Relaxed surfaces of Zr2CS (P63/mmc)

Miller indices refer to the conventional cell with roughly a = 3.4 Å, c = 12.1 Å. A slab's termination, or an adsorbate's site, needn't be the most stable one. Unless it was free, the lattice is the bulk crystal's, which may come from another functional.

A (0001) slab with O added as an adsorbate (8 C, 1 O, 8 S and 16 Zr atoms), relaxed in r2SCAN with the first 18 atoms held:
33
Lattice="3.4268 5.9354 0 -3.4268 5.9354 0 0 0 27.2007" pbc="T T F"
S -1.713 6.84 6.359
S 1.713 6.84 6.359
Zr 0 1.936 8.011
Zr 0 7.871 8.011
Zr -1.713 5.018 8.091
Zr 1.713 5.018 8.091
C 0 0.023 9.294
C -1.713 2.967 9.283
C 1.713 2.967 9.283
C 0 5.958 9.294
Zr 0 3.946 10.521
Zr 0 9.881 10.521
Zr -1.713 6.955 10.551
Zr 1.713 6.955 10.551
S 0 1.994 12.349
S 0 7.929 12.349
S -1.713 4.961 12.351
S 1.713 4.961 12.351
Zr 1.713 6.92 14.125
Zr 0.025 3.981 14.171
Zr -1.713 6.95 14.227
Zr -0.024 9.917 14.171
C -0.002 0.008 15.399
C -1.713 2.979 15.404
C 1.714 2.99 15.397
C 0.002 5.944 15.399
Zr -0.127 2.002 16.7
Zr -1.713 4.895 16.667
Zr 0.127 7.938 16.7
Zr 1.714 5.039 16.781
O 1.714 6.957 17.666
S -0.017 3.946 18.341
S 0.017 9.881 18.341

A (0001) slab (2 C, 2 S and 4 Zr atoms), relaxed in r2SCAN with the first 3 atoms held:
8
Lattice="3.4268 0 0 -1.7134 2.9677 0 0 0 25.3747" pbc="T T F"
S 1.713 0.989 11.774
Zr 0 1.978 13.6
C 0 0 14.824
Zr 1.713 0.989 7.512
C 0 0 8.705
Zr 0 1.978 9.949
Zr 1.713 0.989 16.207
S 0 1.978 17.768

A (10-10) slab (8 C, 8 S and 16 Zr atoms), relaxed in r2SCAN:
32
Lattice="3.4268 0 0 0 12.2007 0 0 0 27.86" pbc="T T F"
S 1.713 3.05 7.476
Zr 0 1.368 8.686
Zr 0 4.732 8.686
C 1.713 0.099 9.485
C 1.713 6.002 9.485
Zr 0 7.196 10.498
Zr 0 11.105 10.498
S 0 3.05 10.572
S 1.713 9.151 11.207
Zr 1.713 1.273 11.555
Zr 1.713 4.827 11.555
C 0 0.008 12.479
C 0 6.092 12.479
Zr 1.713 7.324 13.402
Zr 1.713 10.977 13.402
S 1.713 3.05 13.522
S 0 9.151 14.338
Zr 0 1.224 14.458
Zr 0 4.877 14.458
C 1.713 6.108 15.381
C 1.713 12.193 15.381
Zr 0 7.373 16.305
Zr 0 10.928 16.305
S 0 3.05 16.653
S 1.713 9.151 17.288
Zr 1.713 1.096 17.362
Zr 1.713 5.005 17.362
C 0 6.199 18.375
C 0 12.102 18.375
Zr 1.713 7.469 19.174
Zr 1.713 10.832 19.174
S 0 9.151 20.384

A (10-11) slab (8 C, 8 S and 16 Zr atoms), relaxed in r2SCAN with the first 13 atoms held:
32
Lattice="3.4268 0 0 1.7134 12.5565 0 0 0 27.5447" pbc="T T F"
C 3.427 4.525 11.634
S 1.713 1.327 11.874
Zr 1.713 11.876 12.404
Zr 1.713 5.48 12.885
C 3.427 10.452 13.076
Zr 3.427 2.868 13.267
Zr 1.713 9.029 13.748
S 3.427 7.021 14.277
C 1.713 3.823 14.518
S 3.427 0.626 14.758
Zr 3.427 11.174 15.288
Zr 3.427 4.779 15.768
C 1.713 9.751 15.96
Zr 3.427 4.227 7.749
C 1.713 5.209 8.725
S 3.427 1.939 8.792
Zr 1.713 0.013 9.697
Zr 3.427 6.1 10.04
C 1.713 11.172 10.148
Zr 1.713 3.486 10.38
Zr 3.427 9.798 10.898
S 1.713 7.76 11.216
Zr 1.713 2.161 16.26
Zr 3.427 8.3 16.553
S 1.713 6.323 17.104
C 3.427 3.18 17.476
S 3.427 12.361 17.723
Zr 1.713 10.435 18.079
Zr 1.713 4.235 18.548
C 3.427 8.967 18.823
Zr 1.713 7.566 19.308
S 3.427 5.628 20.094

A (10-12) slab (8 C, 8 S and 16 Zr atoms), relaxed in r2SCAN:
32
Lattice="3.4268 0 0 0 13.5679 0 0 0 25.8561" pbc="T T F"
Zr 0 3.4 7.711
S 0 0.952 8.298
Zr 1.713 12.445 8.799
C 1.713 4.129 8.865
C 0 11.009 8.971
S 0 7.482 9.291
Zr 1.713 9.435 9.388
Zr 1.713 2.146 10.168
Zr 0 4.874 10.286
S 1.713 13.27 11.185
Zr 0 11.225 11.346
C 0 2.867 11.589
C 1.713 9.669 11.628
Zr 0 8.138 11.9
S 1.713 6.065 11.969
Zr 0 0.927 12.89
Zr 1.713 3.553 12.966
S 0 11.983 13.887
Zr 1.713 9.91 13.956
C 0 8.379 14.228
C 1.713 1.613 14.267
Zr 1.713 6.823 14.51
S 0 4.778 14.671
Zr 1.713 13.174 15.57
Zr 0 2.334 15.688
Zr 0 8.613 16.468
S 1.713 10.566 16.565
C 1.713 7.039 16.885
C 0 0.352 16.991
Zr 0 5.603 17.057
S 1.713 3.528 17.558
Zr 1.713 1.081 18.145
